Monoclinic RaCuB2O5 from first principles

The starting structure is a guess, made by putting other elements into another crystal's structure, with its cell estimated from like compounds, by learned potentials and a fit to DFT's volumes.

The geometry is from r2SCAN (our DFT code, 540 eV cutoff) under symmetry constraints. Values from PBEsol (our DFT code) follow a separate relaxation.

Computing times, on virtual CPUs of a shared AMD EPYC server
Method | k-points | One run
r2SCAN (our DFT code) | 5×5×6 | 2.4 min on 1 CPU
r2SCAN (VASP) | 5×5×6 | not given
PBEsol (our DFT code) | 5×5×6 | 2.1 min on 1 CPU
r2SCAN (our DFT code, second run) | 5×5×6 | 83 s on 1 CPU
TASK (VASP) | 5×5×6 | not given
HSE06 (our DFT code) | 3×3×3 | 1.9 min on 1 CPU
DD-r2SCANH (our DFT code) | 3×3×3 | 2.6 min on 1 CPU
One run is the wall time to compute the 9-atom cell from scratch, at fixed geometry with those k-points, plus any analysis of its bands, orbitals and charges, which differs between methods. One run of DD-r2SCANH (our DFT code) leaves out the run for its permittivity.

r2SCAN often misses the gap of magnetic compounds like this one. Bulk RaCuB2O5 was computed with parallel spins. At its relaxed geometry under PBEsol, the lower of two antiparallel starts ends within 15 meV per magnetic atom, so the true order is left open.

The crystal is monoclinic (C2). Its primitive cell in extended XYZ format, in Å:
9
Lattice="3.2677 -4.61 0.0108 3.2677 4.61 0.0108 -0.4617 0 4.1618" pbc="T T T"
B 4.244 1.754 1.721
B 1.83 1.754 2.462
O 3.037 2.395 2.092
O 4.147 -2.117 3.09
O 1.926 -2.117 1.093
O 4.437 0.43 1.963
O 1.637 0.43 2.22
Cu 3.037 -0.868 2.092
Ra 3.268 4.582 0.011

Cu has 4 O at 1.91 to 1.95 Å; B has 3 O at 1.35 to 1.42 Å.

At 0 K, PBEsol finds no imaginary vibration at the zone centre.

Formation energy (eV/atom): r2SCAN gives −2.373, PBEsol gives −2.199
Bulk modulus (GPa): PBEsol gives 58
Shear modulus (GPa): PBEsol gives 23